Relaxed crystal structures

Y(OH)S (P21/m), relaxed in r2SCAN+rVV10:
{"group": "P2_1/m", "cell": {"a": 5.446, "b": 3.903, "c": 6.294, "beta": 113.66}, "sites": [["Y", "2e", 0.1498, 0.25, 0.2856], ["O", "2e", 0.8185, 0.25, 0.9095], ["H", "2e", 0.6347, 0.25, 0.8963], ["S", "2e", 0.6923, 0.25, 0.3656]]}

BaS·2H2O (P4mm), relaxed in r2SCAN+rVV10:
{"group": "P4mm", "cell": {"a": 4.399, "c": 5.119}, "sites": [["S", "1a", 0, 0, 0], ["Ba", "1b", 0.5, 0.5, 0.2203], ["O", "2c", 0.5, 0, 0.5654], ["H", "4e", 0.3257, 0, 0.6895]]}

SrS·2H2O (P4mm), relaxed in r2SCAN+rVV10:
{"group": "P4mm", "cell": {"a": 4.206, "c": 5.053}, "sites": [["S", "1a", 0, 0, 0], ["Sr", "1b", 0.5, 0.5, 0.23], ["O", "2c", 0.5, 0, 0.5461], ["H", "4e", 0.3206, 0, 0.6746]]}

CaS·2H2O (P4mm), relaxed in r2SCAN+rVV10:
{"group": "P4mm", "cell": {"a": 4.053, "c": 4.959}, "sites": [["S", "1a", 0, 0, 0], ["Ca", "1b", 0.5, 0.5, 0.2395], ["O", "2c", 0.5, 0, 0.5303], ["H", "4e", 0.3162, 0, 0.6639]]}

Y(OH)S·H2O (Pmm2), relaxed in r2SCAN+rVV10:
{"group": "Pmm2", "cell": {"a": 3.852, "b": 3.725, "c": 5.309}, "sites": [["S", "1a", 0, 0, 0], ["Y", "1d", 0.5, 0.5, 0.2414], ["O", "1c", 0.5, 0, 0.4688], ["H", "1c", 0.5, 0, 0.651], ["O", "1b", 0, 0.5, 0.5232], ["H", "2g", 0, 0.292, 0.6393]]}

Zr(OH)2S (P4mm), relaxed in r2SCAN+rVV10:
{"group": "P4mm", "cell": {"a": 3.572, "c": 5.439}, "sites": [["S", "1a", 0, 0, 0], ["Zr", "1b", 0.5, 0.5, 0.2555], ["O", "2c", 0.5, 0, 0.4563], ["H", "2c", 0.5, 0, 0.6346]]}

SrHS(OH) (P21/m), relaxed in r2SCAN+rVV10:
{"group": "P2_1/m", "cell": {"a": 6.195, "b": 4.4, "c": 6.6, "beta": 117.27}, "sites": [["Sr", "2e", 0.1311, 0.25, 0.2749], ["O", "2e", 0.819, 0.25, 0.8748], ["H", "2e", 0.6445, 0.25, 0.8155], ["S", "2e", 0.6709, 0.25, 0.3457], ["H", "2e", 0.5897, 0.25, 0.1183]]}

SrS·2H2O (P4mm), relaxed in r2SCAN:
{"group": "P4mm", "cell": {"a": 4.227, "c": 5.089}, "sites": [["S", "1a", 0, 0, 0], ["Sr", "1b", 0.5, 0.5, 0.2332], ["O", "2c", 0.5, 0, 0.5486], ["H", "4e", 0.3215, 0, 0.676]]}
